Relaxed surfaces of Co21Al2B6 (Fm-3m)

Miller indices refer to the conventional cell with roughly a = 10.4 Å. A slab's termination, or an adsorbate's site, needn't be the most stable one. Unless it was free, the lattice is the bulk crystal's, which may come from another functional.

A (111) slab (4 Al, 12 B and 42 Co atoms, net moment 47.7 μB), relaxed in RPBE with the first 29 atoms held:
58
Lattice="7.4429 0 0 -3.7214 6.4457 0 0 0 25.2785" pbc="T T F"
Co 0 4.297 5.831
B 0 2.365 6.592
B -1.673 5.263 6.592
B 1.673 5.263 6.592
Al 3.721 2.149 6.693
Co 1.261 0.728 6.908
Co 6.182 0.728 6.908
Co 3.721 4.989 6.908
Co -1.71 3.31 7.187
Co 1.71 3.31 7.187
Co 0 6.272 7.187
Co 0 2.255 8.626
Co -1.769 5.318 8.626
Co 1.769 5.318 8.626
Co 2.442 1.41 8.887
Co 5 1.41 8.887
Co 3.721 3.625 8.887
B -1.66 3.339 9.258
B 1.66 3.339 9.258
B 0 6.214 9.258
Al 0 0 9.422
Co 0 4.297 10.046
Co -1.208 2.149 10.941
Co 1.208 2.149 10.941
Co 3.721 2.149 10.941
Co -2.465 4.325 10.941
Co 2.465 4.325 10.941
Co -1.257 6.418 10.941
Co 1.257 6.418 10.941
Co 0 0 11.826
Al 0 4.297 12.461
B 1.655 0.955 12.63
B 5.788 0.955 12.63
B 3.721 4.535 12.63
Co 3.721 0.708 12.988
Co 2.474 2.869 12.988
Co 4.969 2.869 12.988
Co 0 2.003 13.269
Co -1.987 5.444 13.269
Co 1.987 5.444 13.269
Co 1.78 1.028 14.731
Co 5.663 1.028 14.731
Co 3.721 4.39 14.731
Co -1.249 3.576 14.936
Co 1.249 3.576 14.936
Co 0 5.739 14.936
B 0 1.912 15.315
B -2.066 5.49 15.315
B 2.066 5.49 15.315
Al 3.721 2.149 15.814
Co 0 0 16.279
Co 2.485 0.009 16.928
Co 4.958 0.009 16.928
Co 1.251 2.147 16.928
Co 6.192 2.147 16.928
Co 2.487 4.289 16.928
Co 4.956 4.289 16.928
Co 0 4.297 16.96

A (111) slab with O added as an adsorbate (4 Al, 12 B, 42 Co and 1 O atoms, net moment 48.6 μB), relaxed in RPBE with the first 29 atoms held:
59
Lattice="7.4429 0 0 -3.7214 6.4457 0 0 0 25.2785" pbc="T T F"
Co 0 4.297 5.831
B 0 2.365 6.592
B -1.673 5.263 6.592
B 1.673 5.263 6.592
Al 3.721 2.149 6.693
Co 1.261 0.728 6.908
Co 6.182 0.728 6.908
Co 3.721 4.989 6.908
Co -1.71 3.31 7.187
Co 1.71 3.31 7.187
Co 0 6.272 7.187
Co 0 2.255 8.626
Co -1.769 5.318 8.626
Co 1.769 5.318 8.626
Co 2.442 1.41 8.887
Co 5 1.41 8.887
Co 3.721 3.625 8.887
B -1.66 3.339 9.258
B 1.66 3.339 9.258
B 0 6.214 9.258
Al 0 0 9.422
Co 0 4.297 10.046
Co -1.208 2.149 10.941
Co 1.208 2.149 10.941
Co 3.721 2.149 10.941
Co -2.465 4.325 10.941
Co 2.465 4.325 10.941
Co -1.257 6.418 10.941
Co 1.257 6.418 10.941
Co 0.002 0.001 11.829
Al -0.003 4.295 12.458
B 1.659 0.958 12.626
B 5.789 0.956 12.631
B 3.722 4.535 12.631
Co 3.724 0.702 12.994
Co 2.47 2.874 12.994
Co 4.972 2.87 13
Co 0.001 2.008 13.267
Co -1.982 5.442 13.267
Co 1.98 5.44 13.257
Co 1.781 1.028 14.714
Co 5.682 1.014 14.723
Co 3.719 4.414 14.723
Co -1.253 3.573 14.948
Co 1.229 3.574 14.936
Co -0.011 5.723 14.936
B -0.008 1.899 15.33
B -2.081 5.489 15.33
B 2.054 5.483 15.3
Al 3.752 2.166 15.724
Co 0.002 0.001 16.287
Co 4.977 0.009 16.911
Co 2.523 0.078 16.896
Co 1.329 2.145 16.896
Co 2.497 4.305 16.911
Co 6.213 2.095 16.973
Co 4.921 4.332 16.973
Co 0.02 4.309 17.085
O -1.321 3.535 18.153
